Relaxed point defects in CsPt2Se3 (R-3m)

Each is one defect in a periodic cell, named by the atoms that it adds and removes. Nearby atoms may have rearranged, and its site needn't be the most stable one. Unless it was free, the lattice is the bulk crystal's, which may come from another functional.

One Pt vacancy (Cs8Pt15Se24, charge +2), loosely relaxed in r2SCAN:
47
Lattice="-7.4476 -4.2998 7.219 0 8.5997 7.219 -7.4476 4.2998 -7.219" pbc="T T T"
Cs -7.512 4.283 -2.85
Se -9.275 7.501 -1.251
Se -7.545 10.713 -1.303
Se -5.487 1.156 -1.236
Se -1.959 1.156 -1.236
Se -11.171 4.056 -1.184
Se -3.722 4.337 -1.214
Se -5.658 7.636 -1.181
Se -12.874 0.854 -0.903
Se -9.467 0.861 -0.901
Pt -5.553 3.271 0.014
Pt -1.893 3.27 0.016
Pt -11.172 6.348 -0.029
Pt -7.448 6.445 -0.001
Pt -13.02 3.058 0.112
Pt -9.317 3.066 0.109
Se -9.239 5.261 1.184
Se -5.617 5.393 1.25
Se -7.348 2.181 1.301
Cs -7.382 8.611 2.847
Cs -3.723 2.144 2.921
Cs -11.172 2.139 2.982
Cs -11.167 6.457 4.235
Cs -3.722 6.449 4.295
Cs -7.381 -0.016 4.368
Se -7.348 6.412 5.914
Se -5.619 3.202 5.964
Se -9.238 3.333 6.031
Pt -13.02 5.535 7.106
Pt -9.317 5.528 7.106
Pt -7.447 2.149 7.216
Pt -11.17 2.248 7.244
Pt -5.553 5.323 7.2
Pt -1.893 5.325 7.202
Pt -7.293 8.596 7.216
Pt -3.723 8.596 7.217
Pt -0.154 8.596 7.219
Se -12.875 7.738 8.122
Se -9.468 7.734 8.115
Se -5.658 0.958 8.397
Se -3.724 4.258 8.43
Se -11.17 4.538 8.4
Se -7.546 -2.119 8.521
Se -9.274 1.093 8.468
Se -5.488 7.437 8.452
Se -1.959 7.438 8.454
Cs -7.511 4.31 10.066

One Pt vacancy (Cs8Pt15Se24, charge -2), relaxed in r2SCAN:
47
Lattice="-7.4476 -4.2998 7.219 0 8.5997 7.219 -7.4476 4.2998 -7.219" pbc="T T T"
Cs -7.436 4.252 -2.888
Se -9.157 1.23 -1.355
Se -13.185 1.226 -1.35
Se -3.722 4.268 -1.257
Se -9.263 7.535 -1.254
Se -5.62 7.519 -1.283
Se -7.48 10.687 -1.252
Se -5.518 1.12 -1.249
Se -1.926 1.122 -1.245
Se -11.171 4.225 -1.217
Pt -5.561 3.233 0.008
Pt -1.885 3.236 0.011
Pt -9.264 3.265 0.011
Pt -11.17 6.438 0.001
Pt -7.448 6.447 0
Pt -5.63 9.63 -0.015
Se -7.415 2.204 1.247
Se -5.63 5.358 1.249
Se -9.275 5.374 1.282
Cs -11.17 1.557 2.343
Cs -3.724 2.106 2.901
Cs -7.454 8.642 2.883
Cs -7.454 -0.048 4.332
Cs -3.722 6.487 4.317
Cs -11.17 7.044 4.879
Se -9.274 3.22 5.935
Se -5.632 3.234 5.965
Se -7.414 6.387 5.965
Pt -5.63 -1.035 7.231
Pt -7.447 2.147 7.219
Pt -11.17 2.157 7.216
Pt -9.263 5.33 7.202
Pt -5.563 5.356 7.207
Pt -1.883 5.357 7.21
Pt -7.409 8.596 7.214
Pt -3.724 8.597 7.218
Pt -0.037 8.593 7.219
Se -11.17 4.371 8.432
Se -7.479 -2.096 8.467
Se -9.263 1.06 8.472
Se -5.618 1.075 8.501
Se -3.724 4.326 8.474
Se -5.52 7.47 8.462
Se -1.929 7.471 8.464
Se -13.18 7.367 8.568
Se -9.162 7.369 8.561
Cs -7.441 4.343 10.102

One Pt vacancy (Cs8Pt15Se24, charge +1, atomic moments summing to 0.6 μB), loosely relaxed in r2SCAN:
47
Lattice="-7.4476 -4.2998 7.219 0 8.5997 7.219 -7.4476 4.2998 -7.219" pbc="T T T"
Cs -7.482 4.248 -2.869
Se -9.266 7.511 -1.26
Se -7.506 10.714 -1.292
Se -5.497 1.148 -1.236
Se -1.949 1.148 -1.236
Se -11.171 4.111 -1.213
Se -3.722 4.304 -1.204
Se -5.644 7.611 -1.196
Se -12.892 0.922 -0.982
Se -9.447 0.929 -0.985
Pt -5.569 3.259 0.025
Pt -1.878 3.257 0.027
Pt -11.171 6.375 -0.034
Pt -7.448 6.444 -0.001
Pt -13.014 3.101 0.079
Pt -9.321 3.109 0.073
Se -9.253 5.286 1.199
Se -7.388 2.181 1.288
Se -5.627 5.382 1.259
Cs -11.169 2.05 2.904
Cs -3.723 2.131 2.908
Cs -7.413 8.644 2.865
Cs -7.411 -0.05 4.349
Cs -11.167 6.544 4.311
Cs -3.723 6.463 4.309
Se -7.388 6.414 5.927
Se -5.628 3.211 5.957
Se -9.253 3.308 6.018
Pt -13.015 5.493 7.14
Pt -9.322 5.486 7.142
Pt -7.448 2.148 7.216
Pt -11.171 2.219 7.25
Pt -5.569 5.336 7.189
Pt -1.879 5.338 7.188
Pt -7.346 8.597 7.217
Pt -3.723 8.594 7.216
Pt -0.101 8.597 7.218
Se -12.892 7.672 8.201
Se -9.447 7.667 8.2
Se -5.643 0.984 8.412
Se -3.724 4.29 8.42
Se -11.171 4.483 8.43
Se -7.506 -2.12 8.509
Se -9.266 1.082 8.477
Se -5.498 7.445 8.452
Se -1.949 7.445 8.453
Cs -7.484 4.345 10.084

One Pt vacancy (Cs8Pt15Se24, charge -1, atomic moments summing to 0.7 μB), relaxed in r2SCAN:
47
Lattice="-7.4476 -4.2998 7.219 0 8.5997 7.219 -7.4476 4.2998 -7.219" pbc="T T T"
Cs -7.439 4.241 -2.898
Se -13.09 1.166 -1.266
Se -9.252 1.168 -1.269
Se -3.723 4.267 -1.251
Se -5.623 7.542 -1.259
Se -7.474 10.689 -1.251
Se -5.522 1.115 -1.246
Se -1.923 1.116 -1.243
Se -11.171 4.222 -1.233
Se -9.262 7.54 -1.246
Pt -9.283 3.238 0.008
Pt -5.571 3.234 0.002
Pt -1.876 3.235 0.003
Pt -11.17 6.432 -0.005
Pt -7.447 6.444 -0.003
Pt -5.61 9.657 -0.012
Se -7.421 2.203 1.247
Se -5.63 5.354 1.243
Se -9.271 5.352 1.257
Cs -11.171 1.717 2.539
Cs -3.724 2.132 2.897
Cs -7.453 8.654 2.895
Cs -7.453 -0.059 4.32
Cs -3.722 6.461 4.32
Cs -11.17 6.879 4.677
Se -9.271 3.241 5.959
Se -5.632 3.239 5.973
Se -7.419 6.39 5.967
Pt -5.609 -1.062 7.229
Pt -7.447 2.145 7.217
Pt -11.17 2.163 7.222
Pt -9.283 5.357 7.206
Pt -5.569 5.36 7.213
Pt -1.877 5.36 7.214
Pt -7.419 8.597 7.216
Pt -3.723 8.596 7.218
Pt -0.026 8.594 7.219
Se -11.17 4.374 8.449
Se -7.474 -2.097 8.466
Se -9.263 1.054 8.464
Se -5.622 1.054 8.476
Se -3.723 4.328 8.468
Se -13.087 7.427 8.484
Se -9.252 7.428 8.481
Se -5.524 7.478 8.461
Se -1.924 7.478 8.462
Cs -7.441 4.353 10.114

One Pt vacancy (Cs8Pt15Se24, charge -3, atomic moments summing to 0.7 μB), relaxed in r2SCAN:
47
Lattice="-7.4476 -4.2998 7.219 0 8.5997 7.219 -7.4476 4.2998 -7.219" pbc="T T T"
Cs -7.446 4.334 -3.028
Se -2.003 1.201 -1.353
Se -7.443 10.446 -1.375
Se -12.898 1.195 -1.345
Se -11.15 4.266 -1.275
Se -3.745 4.269 -1.277
Se -9.249 7.549 -1.254
Se -5.642 7.548 -1.254
Se -9.389 1.098 -1.245
Se -5.504 1.098 -1.245
Pt -11.242 0.005 -0.001
Pt -7.448 0.003 0
Pt -3.652 0.003 -0.002
Pt -9.302 3.23 -0.015
Pt -5.589 3.23 -0.015
Pt -7.446 6.435 0.002
Pt -5.572 9.649 0.026
Pt -9.318 9.654 0.023
Se -7.446 2.196 1.242
Se -9.271 5.346 1.242
Se -5.622 5.346 1.243
Cs -11.334 2.105 2.847
Cs -3.56 2.106 2.845
Cs -7.448 8.768 2.879
Cs -7.447 -0.161 4.337
Cs -11.332 6.5 4.371
Cs -3.563 6.5 4.37
Se -9.272 3.259 5.978
Se -5.622 3.259 5.977
Se -7.448 6.409 5.979
Pt -9.322 -1.045 7.188
Pt -5.576 -1.049 7.19
Pt -11.171 2.153 7.22
Pt -7.447 2.166 7.215
Pt -3.722 2.153 7.218
Pt -9.308 5.378 7.231
Pt -5.586 5.378 7.23
Se -9.251 1.054 8.472
Se -5.643 1.053 8.471
Se -11.15 4.337 8.496
Se -3.741 4.34 8.492
Se -9.391 7.508 8.464
Se -5.503 7.508 8.462
Se -7.45 -1.846 8.586
Se -12.896 7.407 8.561
Se -1.99 7.412 8.554
Cs -7.449 4.273 10.246

One Se vacancy (Cs8Pt16Se23, charge +2), relaxed in r2SCAN:
47
Lattice="-7.4476 -4.2998 7.219 0 8.5997 7.219 -7.4476 4.2998 -7.219" pbc="T T T"
Pt -7.448 4.272 -7.155
Cs -7.413 4.205 -2.842
Se -9.384 1.132 -1.307
Se -5.449 1.163 -1.308
Se -13.04 1.074 -1.249
Se -11.309 4.232 -1.168
Se -7.539 10.68 -1.18
Se -1.829 1.29 -1.067
Se -9.343 7.513 -1.101
Se -5.701 7.506 -1.149
Se -3.419 4.287 -0.969
Pt -3.67 0.095 0.011
Pt -9.359 3.23 -0.047
Pt -5.449 3.236 0.002
Pt -5.633 9.638 -0.023
Pt -7.477 6.406 0.079
Se -7.41 2.263 1.069
Se -9.328 5.301 1.268
Se -5.573 5.339 1.28
Cs -3.52 2.357 2.849
Cs -11.105 2.076 2.892
Cs -7.464 8.62 2.896
Cs -7.21 0.029 4.023
Cs -11.234 6.423 4.299
Cs -3.776 6.513 4.369
Se -9.321 3.26 5.934
Se -7.451 6.391 5.889
Se -5.806 3.164 6.094
Pt -8.716 -0.723 7.108
Pt -7.727 1.856 7.066
Pt -7.415 8.632 7.095
Pt -5.735 -1.094 7.213
Pt -11.135 2.193 7.224
Pt -5.649 5.334 7.194
Pt -9.295 5.385 7.165
Pt -11.174 8.606 7.159
Pt -3.87 2.106 7.315
Pt -1.948 5.362 7.298
Se -9.317 7.526 8.345
Se -5.51 7.503 8.304
Se -11.162 4.402 8.439
Se -12.946 7.451 8.426
Se -5.877 0.991 8.473
Se -3.832 4.339 8.515
Se -1.939 7.505 8.517
Se -7.437 -2.158 8.57
Cs -7.553 4.176 10.055

One Se vacancy (Cs8Pt16Se23, charge -2), relaxed in r2SCAN:
47
Lattice="-7.4476 -4.2998 7.219 0 8.5997 7.219 -7.4476 4.2998 -7.219" pbc="T T T"
Cs -7.294 4.357 -2.852
Se -6.11 7.755 -1.599
Se -13.017 1.061 -1.303
Se -9.359 1.114 -1.325
Se -5.483 1.134 -1.264
Se -11.157 4.308 -1.274
Se -9.398 7.611 -1.165
Se -7.618 10.776 -1.23
Se -1.9 1.263 -1.088
Se -3.504 4.339 -1.069
Pt -9.308 3.233 -0.058
Pt -5.71 9.692 -0.128
Pt -0.018 0.055 0.049
Pt -12.922 3.152 -0.01
Pt -5.501 3.249 0.009
Pt -7.529 6.488 -0.037
Pt -3.712 0.064 0.057
Pt -11.235 6.43 0.105
Pt -3.677 6.433 0.144
Se -7.438 2.212 1.152
Se -5.665 5.419 1.187
Se -9.258 5.313 1.262
Cs -3.461 2.475 2.738
Cs -7.418 8.614 2.845
Cs -11.134 2.101 2.988
Cs -7.325 -0.059 4.217
Cs -11.186 6.259 4.339
Cs -3.823 6.52 4.329
Se -7.415 6.339 5.941
Se -9.254 3.041 6.107
Se -5.744 3.188 6.159
Pt -11.174 8.578 7.13
Pt -7.435 8.599 7.134
Pt -8.91 -0.755 7.222
Pt -7.533 1.694 7.213
Pt -9.293 5.306 7.183
Pt -5.61 5.352 7.288
Pt -1.963 5.425 7.314
Se -11.281 4.381 8.347
Se -12.971 7.469 8.407
Se -9.35 7.48 8.352
Se -5.551 7.52 8.427
Se -5.648 0.875 8.546
Se -7.28 -2.066 8.554
Se -3.785 4.335 8.593
Se -1.92 7.568 8.55
Cs -7.615 3.991 9.945

One Se vacancy (Cs8Pt16Se23, charge +1, atomic moments summing to 0.8 μB), loosely relaxed in r2SCAN:
47
Lattice="-7.4476 -4.2998 7.219 0 8.5997 7.219 -7.4476 4.2998 -7.219" pbc="T T T"
Pt -7.457 4.301 -7.15
Cs -7.408 4.227 -2.843
Se -9.385 1.131 -1.313
Se -5.469 1.156 -1.314
Se -13.043 1.084 -1.244
Se -11.275 4.244 -1.186
Se -5.698 7.496 -1.163
Se -7.534 10.692 -1.177
Se -1.842 1.288 -1.092
Se -3.467 4.283 -1.066
Se -9.319 7.52 -1.098
Pt -3.688 0.095 0.005
Pt -9.35 3.228 -0.04
Pt -5.461 3.231 -0.006
Pt -5.63 9.634 -0.02
Pt -7.462 6.403 0.095
Se -7.414 2.242 1.096
Se -9.318 5.296 1.283
Se -5.559 5.322 1.288
Cs -3.498 2.353 2.823
Cs -11.143 2.077 2.881
Cs -7.464 8.627 2.893
Cs -7.254 0.027 4.08
Cs -11.238 6.407 4.306
Cs -3.766 6.519 4.37
Se -9.312 3.226 5.937
Se -7.448 6.383 5.88
Se -5.781 3.161 6.088
Pt -8.818 -0.729 7.121
Pt -7.689 1.884 7.114
Pt -7.427 8.624 7.094
Pt -5.703 -1.084 7.207
Pt -11.129 2.173 7.212
Pt -5.648 5.336 7.196
Pt -9.293 5.372 7.152
Pt -11.178 8.604 7.158
Pt -3.845 2.11 7.317
Pt -1.942 5.373 7.304
Se -9.324 7.513 8.344
Se -5.526 7.504 8.317
Se -11.156 4.386 8.434
Se -12.955 7.455 8.424
Se -5.841 0.989 8.483
Se -3.828 4.345 8.519
Se -1.949 7.525 8.512
Se -7.401 -2.13 8.602
Cs -7.559 4.186 10.05

One Se vacancy (Cs8Pt16Se23, charge -1, atomic moments summing to 0.8 μB), loosely relaxed in r2SCAN:
47
Lattice="-7.4476 -4.2998 7.219 0 8.5997 7.219 -7.4476 4.2998 -7.219" pbc="T T T"
Cs -7.354 4.337 -2.869
Se -13.018 1.069 -1.294
Se -9.362 1.11 -1.326
Se -5.497 1.128 -1.283
Se -11.155 4.297 -1.282
Se -5.824 7.611 -1.325
Se -7.569 10.743 -1.19
Se -1.907 1.281 -1.096
Se -3.561 4.325 -1.147
Se -9.345 7.6 -1.144
Pt -9.315 3.221 -0.055
Pt -3.717 0.071 0.038
Pt -0.022 0.065 0.049
Pt -12.94 3.169 -0.026
Pt -5.509 3.234 -0.01
Pt -7.495 6.462 0.032
Pt -3.745 6.467 0.017
Pt -5.661 9.684 -0.041
Se -7.435 2.205 1.151
Se -5.639 5.357 1.237
Se -9.282 5.304 1.255
Cs -3.519 2.405 2.784
Cs -11.109 2.092 2.906
Cs -7.44 8.619 2.882
Cs -7.332 -0.064 4.211
Cs -11.188 6.322 4.335
Cs -3.804 6.511 4.361
Se -7.431 6.347 5.925
Se -9.271 3.091 6.041
Se -5.75 3.18 6.118
Pt -11.176 8.596 7.146
Pt -7.44 8.598 7.129
Pt -8.991 -0.732 7.203
Pt -7.58 1.753 7.18
Pt -9.288 5.314 7.179
Pt -3.791 2.131 7.298
Pt -5.623 5.342 7.256
Pt -1.944 5.417 7.325
Se -11.216 4.379 8.413
Se -12.975 7.499 8.423
Se -9.349 7.48 8.353
Se -5.551 7.507 8.4
Se -7.329 -2.02 8.511
Se -5.685 0.913 8.491
Se -1.933 7.572 8.537
Se -3.798 4.339 8.564
Cs -7.581 4.056 9.991

One interstitial Cs atom (Cs9Pt16Se24, charge +1), relaxed in r2SCAN:
49
Lattice="-7.4476 -4.2998 7.219 0 8.5997 7.219 -7.4476 4.2998 -7.219" pbc="T T T"
Cs -7.48 4.261 -2.864
Se -13.015 1.085 -1.251
Se -7.472 10.672 -1.258
Se -9.392 1.109 -1.23
Se -5.557 1.11 -1.232
Se -1.935 1.087 -1.25
Se -11.181 4.204 -1.235
Se -3.767 4.208 -1.228
Se -9.282 7.537 -1.249
Se -5.665 7.538 -1.242
Pt -1.894 3.199 -0.005
Pt -3.748 6.432 -0.006
Pt -7.475 6.453 0.012
Pt -5.608 9.658 -0.016
Pt -9.341 3.202 0.051
Pt -5.611 3.202 0.051
Se -7.476 2.099 1.226
Se -9.34 5.375 1.206
Se -5.609 5.376 1.205
Cs -11.36 2.034 2.894
Cs -3.605 2.037 2.891
Cs -7.479 8.77 2.882
Cs -7.484 4.27 3.597
Cs -7.481 -0.212 4.308
Cs -11.344 6.509 4.301
Cs -3.6 6.517 4.301
Se -9.341 3.179 5.994
Se -5.612 3.178 5.988
Se -7.478 6.456 5.964
Pt -9.338 5.351 7.149
Pt -5.611 5.355 7.138
Pt -5.607 -1.101 7.209
Pt -7.477 2.102 7.187
Pt -3.75 2.127 7.205
Pt -1.893 5.358 7.197
Pt -11.202 8.579 7.202
Pt -7.473 8.58 7.202
Pt -3.749 8.58 7.202
Pt -0.027 8.579 7.203
Se -7.474 -2.116 8.448
Se -9.282 1.015 8.447
Se -5.665 1.017 8.44
Se -11.182 4.356 8.435
Se -3.769 4.353 8.423
Se -13.015 7.475 8.438
Se -9.39 7.453 8.416
Se -5.558 7.45 8.416
Se -1.935 7.474 8.435
Cs -7.47 4.294 10.058

One interstitial Pt atom (Cs8Pt17Se24, charge +2), relaxed in r2SCAN:
49
Lattice="-7.4476 -4.2998 7.219 0 8.5997 7.219 -7.4476 4.2998 -7.219" pbc="T T T"
Cs -7.558 4.212 -2.79
Se -5.772 7.515 -1.372
Se -3.857 4.112 -1.349
Se -1.969 1.017 -1.237
Se -12.969 1.098 -1.199
Se -7.527 10.678 -1.239
Se -9.333 1.189 -1.059
Se -11.077 4.231 -1.082
Se -9.252 7.524 -1.1
Se -5.58 1.154 -1.05
Pt -1.948 3.185 -0.116
Pt -7.457 -0.026 0.136
Pt -3.753 -0.015 0.085
Pt -11.19 6.477 0.088
Pt -7.412 6.472 0.136
Pt -9.333 9.668 0.074
Pt -5.558 3.266 0.201
Pt -9.316 3.244 0.339
Se -5.49 5.464 1.219
Se -7.404 2.224 1.453
Se -9.229 5.429 1.462
Cs -11.719 1.825 2.882
Cs -3.538 2.128 2.971
Cs -7.385 8.771 2.95
Pt -8.771 3.486 3.069
Cs -7.498 -0.203 4.287
Cs -11.371 6.489 4.274
Cs -3.593 6.493 4.302
Se -9.11 3.314 5.49
Se -5.519 3.31 5.898
Se -7.333 6.502 5.911
Pt -11.197 2.12 6.896
Pt -7.423 2.183 6.919
Pt -9.235 5.355 6.876
Pt -13.073 5.318 7.098
Pt -5.601 -1.063 7.211
Pt -5.563 5.398 7.193
Pt -11.165 8.544 7.209
Pt -0.023 8.581 7.211
Se -9.271 1.11 8.129
Se -11.083 4.3 8.115
Se -7.525 -2.056 8.362
Se -5.756 1.101 8.371
Se -9.381 7.308 8.361
Se -12.993 7.401 8.38
Se -3.777 4.381 8.511
Se -5.543 7.441 8.535
Se -1.913 7.494 8.484
Cs -7.537 4.24 9.999

One interstitial Pt atom (Cs8Pt17Se24, charge +4), loosely relaxed in r2SCAN:
49
Lattice="-7.4476 -4.2998 7.219 0 8.5997 7.219 -7.4476 4.2998 -7.219" pbc="T T T"
Cs -7.56 4.235 -2.789
Se -3.815 4.119 -1.32
Se -5.757 7.493 -1.336
Se -1.979 1.036 -1.204
Se -12.99 1.109 -1.17
Se -7.565 10.653 -1.146
Se -9.343 1.219 -1.021
Se -5.593 1.182 -1.02
Se -11.081 4.23 -1.03
Se -9.239 7.496 -1.033
Pt -3.772 0.006 0.097
Pt -9.387 9.659 0.106
Pt -7.472 -0.008 0.153
Pt -5.535 3.297 0.218
Pt -11.188 6.445 0.154
Pt -7.37 6.477 0.197
Pt -9.288 3.273 0.355
Se -5.429 5.473 1.244
Se -7.363 2.254 1.463
Se -9.156 5.426 1.503
Cs -11.698 1.796 2.88
Cs -3.49 2.152 2.988
Cs -7.35 8.822 2.996
Pt -8.74 3.531 3.079
Cs -7.47 -0.232 4.283
Cs -11.385 6.502 4.278
Cs -3.539 6.557 4.272
Se -9.092 3.325 5.475
Se -5.459 3.282 5.935
Se -7.333 6.506 6.007
Pt -11.167 2.119 6.904
Pt -7.394 2.22 6.92
Pt -9.241 5.351 6.887
Pt -9.35 -1.095 7.116
Pt -13.063 5.3 7.075
Pt -5.513 5.383 7.132
Pt -5.612 -1.053 7.233
Pt -11.18 8.553 7.2
Pt -0.042 8.574 7.23
Se -9.213 1.127 8.119
Se -11.074 4.301 8.113
Se -7.513 -2.076 8.389
Se -5.779 1.095 8.395
Se -9.411 7.317 8.35
Se -12.99 7.386 8.354
Se -5.541 7.424 8.514
Se -1.954 7.5 8.489
Se -3.791 4.364 8.563
Cs -7.507 4.282 10.036

One interstitial Pt atom (Cs8Pt17Se24, charge -2), loosely relaxed in r2SCAN:
49
Lattice="-7.4476 -4.2998 7.219 0 8.5997 7.219 -7.4476 4.2998 -7.219" pbc="T T T"
Cs -7.447 4.279 -2.576
Se -12.956 1.124 -1.199
Se -1.936 1.122 -1.203
Se -7.447 10.668 -1.231
Se -9.285 1.276 -1.018
Se -5.608 1.276 -1.02
Se -10.992 4.218 -1.021
Se -3.899 4.217 -1.026
Se -9.164 7.407 -1.041
Se -5.728 7.409 -1.046
Pt -1.876 3.255 0.01
Pt -7.447 12.896 -0.001
Pt -9.244 3.264 0.434
Pt -5.644 3.264 0.43
Pt -7.444 6.393 0.398
Se -7.442 2.378 1.889
Se -9.086 5.271 1.868
Se -5.788 5.277 1.859
Cs -11.413 2.009 2.971
Cs -3.484 2.008 2.977
Cs -7.449 8.901 2.97
Pt -7.446 4.297 3.598
Cs -7.442 -0.311 4.246
Cs -11.413 6.588 4.239
Cs -3.479 6.585 4.243
Se -5.817 3.329 5.346
Se -7.451 6.204 5.322
Se -9.092 3.325 5.358
Pt -7.448 2.19 6.82
Pt -9.254 5.338 6.789
Pt -5.647 5.334 6.786
Pt -5.573 -1.04 7.23
Pt -11.164 2.151 7.217
Pt -3.728 2.151 7.218
Pt -13.014 5.342 7.204
Pt -1.88 5.342 7.205
Pt -11.134 8.592 7.218
Pt -7.446 8.592 7.216
Pt -3.759 8.595 7.219
Se -10.994 4.382 8.25
Se -3.903 4.38 8.245
Se -9.284 7.32 8.247
Se -5.607 7.317 8.243
Se -9.162 1.183 8.272
Se -5.731 1.189 8.271
Se -7.447 -2.074 8.449
Se -12.958 7.471 8.423
Se -1.935 7.472 8.422
Cs -7.447 4.315 9.792

One interstitial Pt atom (Cs8Pt17Se24, charge +1, atomic moments summing to 0.8 μB), loosely relaxed in r2SCAN:
49
Lattice="-7.4476 -4.2998 7.219 0 8.5997 7.219 -7.4476 4.2998 -7.219" pbc="T T T"
Cs -7.562 4.214 -2.795
Se -5.749 7.524 -1.38
Se -3.831 4.123 -1.35
Se -7.524 10.677 -1.256
Se -1.96 1.028 -1.247
Se -12.985 1.099 -1.219
Se -5.589 1.138 -1.082
Se -9.332 1.182 -1.068
Se -11.087 4.22 -1.077
Se -9.264 7.516 -1.122
Pt -7.457 -0.019 0.125
Pt -3.751 -0.018 0.062
Pt -5.585 3.262 0.138
Pt -11.179 6.461 0.09
Pt -7.414 6.473 0.097
Pt -9.331 9.662 0.058
Pt -9.297 3.235 0.306
Se -5.504 5.445 1.194
Se -7.387 2.229 1.484
Se -9.2 5.418 1.46
Cs -11.696 1.842 2.872
Cs -3.582 2.135 2.947
Cs -7.398 8.733 2.928
Pt -8.776 3.501 3.129
Cs -7.506 -0.164 4.283
Cs -11.337 6.466 4.279
Cs -3.626 6.485 4.306
Se -9.136 3.306 5.539
Se -5.52 3.309 5.91
Se -7.339 6.492 5.914
Pt -11.183 2.13 6.911
Pt -9.242 5.368 6.923
Pt -7.415 2.183 6.95
Pt -9.369 -1.106 7.103
Pt -13.076 5.322 7.102
Pt -5.62 -1.065 7.213
Pt -5.557 5.4 7.201
Pt -11.175 8.558 7.212
Pt -0.025 8.578 7.205
Se -11.094 4.308 8.143
Se -9.266 1.11 8.152
Se -7.524 -2.076 8.392
Se -5.744 1.092 8.391
Se -9.385 7.337 8.385
Se -13 7.408 8.384
Se -3.763 4.373 8.514
Se -5.542 7.453 8.531
Se -1.915 7.491 8.478
Cs -7.529 4.25 10

One interstitial Pt atom (Cs8Pt17Se24, charge -1, atomic moments summing to 0.8 μB), relaxed in r2SCAN:
49
Lattice="-7.4476 -4.2998 7.219 0 8.5997 7.219 -7.4476 4.2998 -7.219" pbc="T T T"
Cs -7.444 4.281 -2.631
Se -12.962 1.12 -1.204
Se -1.933 1.121 -1.204
Se -7.447 10.667 -1.224
Se -9.298 1.25 -1.06
Se -5.597 1.256 -1.052
Se -11.02 4.218 -1.065
Se -3.879 4.215 -1.057
Se -9.157 7.412 -1.045
Se -5.737 7.414 -1.043
Pt -7.447 0 -0.001
Pt -11.168 6.446 0
Pt -3.725 6.446 0
Pt -9.316 9.639 -0.001
Pt -5.576 9.64 -0.001
Pt -7.447 12.896 0.001
Pt -9.272 3.248 0.369
Pt -5.627 3.253 0.381
Pt -7.447 6.378 0.395
Se -7.453 2.429 1.812
Se -9.113 5.236 1.814
Se -5.764 5.254 1.819
Cs -11.423 2.012 2.96
Cs -3.477 2.023 2.96
Cs -7.442 8.866 2.962
Pt -7.446 4.297 3.612
Cs -7.45 -0.272 4.257
Cs -11.416 6.573 4.258
Cs -3.469 6.582 4.258
Se -9.132 3.34 5.4
Se -5.778 3.358 5.408
Se -7.439 6.167 5.408
Pt -7.448 2.216 6.822
Pt -9.268 5.344 6.834
Pt -5.616 5.35 6.847
Pt -9.315 -1.043 7.22
Pt -5.579 -1.043 7.219
Pt -11.14 8.593 7.215
Pt -3.753 8.597 7.22
Se -9.157 1.183 8.262
Se -5.736 1.184 8.262
Se -11.013 4.378 8.274
Se -3.873 4.375 8.283
Se -9.294 7.338 8.269
Se -5.598 7.345 8.277
Se -7.446 -2.073 8.443
Se -12.96 7.475 8.425
Se -1.932 7.475 8.425
Cs -7.45 4.314 9.851

One interstitial Se atom (Cs8Pt16Se25, charge +2), relaxed in r2SCAN:
49
Lattice="-7.4476 -4.2998 7.219 0 8.5997 7.219 -7.4476 4.2998 -7.219" pbc="T T T"
Pt -7.448 4.334 -7.144
Se -4.875 2.919 -3.757
Cs -7.849 4.528 -2.892
Se -5.686 7.603 -1.285
Se -5.508 1.103 -1.217
Se -1.861 1.053 -1.236
Se -13.005 1.161 -1.215
Se -9.33 1.18 -1.249
Se -3.764 4.2 -1.212
Se -11.224 4.274 -1.167
Se -9.3 7.621 -1.223
Se -7.436 10.741 -1.202
Pt -5.654 3.253 -0.055
Pt -7.45 0.043 -0.009
Pt -3.692 0.025 0.012
Pt -11.127 0.078 -0.025
Pt -9.313 3.284 0.004
Pt -7.48 6.52 -0.016
Se -7.462 2.249 1.236
Se -9.282 5.414 1.223
Se -5.665 5.385 1.16
Cs -11.195 2.237 2.902
Cs -3.779 2.272 2.875
Cs -7.451 8.672 2.932
Cs -7.417 0.043 4.255
Cs -11.162 6.505 4.282
Cs -3.725 6.478 4.297
Se -9.29 3.341 5.94
Se -5.663 3.32 5.966
Se -7.479 6.444 5.982
Pt -9.283 -1.08 7.092
Pt -11.206 2.179 7.105
Pt -5.662 -1.012 7.231
Pt -7.489 2.215 7.159
Pt -3.765 2.205 7.215
Pt -13.019 5.372 7.226
Pt -9.334 5.427 7.247
Pt -5.606 5.428 7.197
Pt -1.872 5.422 7.225
Se -9.299 1.055 8.317
Se -5.708 1.124 8.426
Se -11.176 4.321 8.405
Se -3.753 4.416 8.434
Se -12.879 7.507 8.35
Se -5.532 7.539 8.432
Se -9.348 7.558 8.446
Se -7.498 -2.038 8.476
Se -1.912 7.507 8.5
Cs -7.406 4.332 10.094

One interstitial Se atom (Cs8Pt16Se25, charge -2), relaxed in r2SCAN:
49
Lattice="-7.4476 -4.2998 7.219 0 8.5997 7.219 -7.4476 4.2998 -7.219" pbc="T T T"
Cs -7.475 4.285 -2.877
Se -9.372 1.113 -1.25
Se -5.578 1.108 -1.254
Se -7.474 10.671 -1.256
Se -13.013 1.097 -1.248
Se -1.936 1.1 -1.249
Se -11.168 4.238 -1.216
Se -3.771 4.242 -1.218
Se -9.302 7.518 -1.242
Se -5.647 7.521 -1.243
Pt -9.316 3.211 0.028
Pt -5.626 3.209 0.023
Pt -1.898 3.207 0.013
Pt -7.473 6.441 -0.006
Pt -3.753 6.429 0.015
Pt -5.603 9.655 -0.014
Se -7.469 2.179 1.299
Se -9.212 5.311 1.32
Se -5.721 5.315 1.302
Cs -11.066 2.212 2.917
Cs -3.873 2.203 2.919
Cs -7.474 8.506 2.881
Se -7.488 4.219 3.608
Cs -7.468 0.085 4.317
Cs -11.086 6.369 4.285
Cs -3.86 6.365 4.291
Se -9.234 3.218 5.932
Se -5.742 3.217 5.9
Se -7.483 6.354 5.855
Pt -5.64 5.34 7.148
Pt -5.603 -1.091 7.226
Pt -7.478 2.106 7.245
Pt -3.751 2.128 7.224
Pt -9.319 5.346 7.166
Pt -1.902 5.355 7.201
Pt -11.192 8.586 7.198
Pt -7.475 8.579 7.175
Pt -3.755 8.588 7.196
Pt -0.029 8.583 7.207
Se -11.169 4.335 8.438
Se -3.792 4.333 8.422
Se -13.006 7.479 8.441
Se -9.359 7.466 8.408
Se -5.587 7.455 8.397
Se -1.945 7.478 8.441
Se -7.473 -2.115 8.462
Se -9.303 1.029 8.485
Se -5.644 1.033 8.475
Cs -7.468 4.312 10.077
